Relaxed structures: In0.4375Ga0.5625P/Al0.625Ga0.375As on AlAs0.9375P0.0625(001)

Each layer is strained to the substrate's lattice, and an alloy is one quasirandom cell.

Bulk Al0.625Ga0.375As, strained in its (001) plane (Al0.625Ga0.375As), relaxed in r2SCAN+rVV10:
{"group": "Pm", "cell": {"a": 7.995, "b": 7.995, "c": 11.334, "beta": 90.0}, "sites": [["Al", "1a", 0.0003, 0, 0.5626], ["Al", "1a", 0.5005, 0, 0.0627], ["Al", "1a", 0.9996, 0, 0.0623], ["Al", "1b", 0.9996, 0.5, 0.0621], ["Al", "2c", 0.25, 0.2501, 0.8121], ["Al", "2c", 0.2501, 0.2501, 0.3127], ["Al", "2c", 0.7499, 0.2501, 0.3127], ["As", "1a", 0.25, 0, 0.6877], ["As", "1a", 0.25, 0, 0.1875], ["As", "1a", 0.7501, 0, 0.1878], ["As", "1a", 0.7502, 0, 0.6875], ["As", "1b", 0.2498, 0.5, 0.1874], ["As", "1b", 0.25, 0.5, 0.6876], ["As", "1b", 0.75, 0.5, 0.6875], ["As", "1b", 0.7501, 0.5, 0.1877], ["As", "2c", 0.0003, 0.25, 0.9373], ["As", "2c", 0.4996, 0.2498, 0.9374], ["As", "2c", 0.5001, 0.25, 0.4375], ["As", "2c", 0.9999, 0.2499, 0.4374], ["Ga", "1a", 0.5, 0, 0.5628], ["Ga", "1b", 0.0001, 0.5, 0.5626], ["Ga", "1b", 0.4999, 0.5, 0.5627], ["Ga", "1b", 0.5003, 0.5, 0.0623], ["Ga", "2c", 0.7497, 0.2501, 0.8125]]}

A superlattice of the two layers (17 Al, 24 As, 21 Ga, 10 In and 24 P atoms), relaxed in r2SCAN:
96
Lattice="7.9946 0 0 0 7.9946 0 0 0 33.8305" pbc="T T T"
Ga 4.014 4.017 0.715
In 7.973 4.015 0.73
In 7.974 7.976 0.735
Ga 4.014 7.975 0.756
P 2.108 4.087 2.094
P 2.09 7.906 2.133
P 5.901 0.004 2.205
P 5.88 3.997 2.167
In 2.046 2.017 3.544
Ga 5.936 2.019 3.52
Ga 2.053 5.979 3.499
Ga 5.944 5.98 3.501
P 7.991 5.91 4.751
P 7.874 2.098 4.87
P 4.002 5.995 4.885
P 4.111 1.998 5.007
Ga 4.027 4.034 6.247
Ga 7.949 4.043 6.224
In 7.956 7.964 6.248
Ga 4.037 7.957 6.255
P 2.001 4.001 7.493
P 2.11 0.003 7.588
P 5.976 4.108 7.615
P 5.883 7.89 7.708
In 2.069 2.028 9.083
In 5.939 2.025 9.087
In 2.058 5.973 9.08
Ga 5.94 5.977 9.081
P 7.887 5.991 10.386
P 0.007 2.001 10.51
P 4.11 5.972 10.604
P 4.005 2.015 10.729
Ga 4.04 4.032 12.009
In 7.957 4.038 11.969
Ga 4.04 7.953 11.98
In 7.958 7.951 11.96
P 2.09 4.115 13.34
P 2.096 7.873 13.326
P 5.908 4.001 13.465
P 5.903 7.989 13.452
In 2.029 1.994 14.72
Ga 5.952 1.996 14.772
Ga 2.041 5.996 14.756
Ga 5.96 5.996 14.779
P 7.902 1.991 16.129
P 0.006 6.002 16.061
P 3.996 5.995 16.139
P 4.077 1.996 16.205
Al 7.977 4.01 17.403
Al 7.977 7.979 17.42
Ga 4.012 4.01 17.469
Al 4.013 7.979 17.47
As 1.979 3.996 18.84
As 1.985 7.993 18.841
As 6.014 4.014 18.875
As 6.009 7.974 18.877
Al 1.992 1.999 20.264
Al 6.003 1.999 20.27
Al 1.991 5.993 20.265
Al 6.003 5.992 20.302
As 0.001 1.995 21.69
As 3.996 1.998 21.678
As 0.009 5.997 21.702
As 3.989 5.995 21.689
Al 0.006 0.001 23.115
Ga 3.996 0.001 23.112
Ga 0.003 3.994 23.112
Ga 3.994 3.994 23.109
As 1.997 0 24.534
As 6.001 -0.001 24.529
As 1.997 3.995 24.532
As 5.997 3.996 24.527
Al 1.994 1.999 25.943
Al 1.994 5.993 25.945
Ga 5.999 1.999 25.95
Ga 5.998 5.993 25.951
As 3.992 1.997 27.35
As 0.005 1.999 27.378
As 0.004 5.994 27.383
As 3.993 5.996 27.356
Al 0.001 0.003 28.803
Al 4 0.003 28.765
Al 0 3.994 28.806
Ga 3.999 3.993 28.767
As 2.024 0.003 30.205
As 5.974 0.011 30.196
As 2.022 3.994 30.215
As 5.974 3.988 30.207
Al 2.046 1.994 31.641
Al 5.95 1.994 31.639
Al 2.047 6 31.627
Al 5.957 6.001 31.599
As 0.001 1.997 32.95
As 7.984 5.997 32.913
As 3.999 1.989 33.142
As 4.02 6.007 33.102
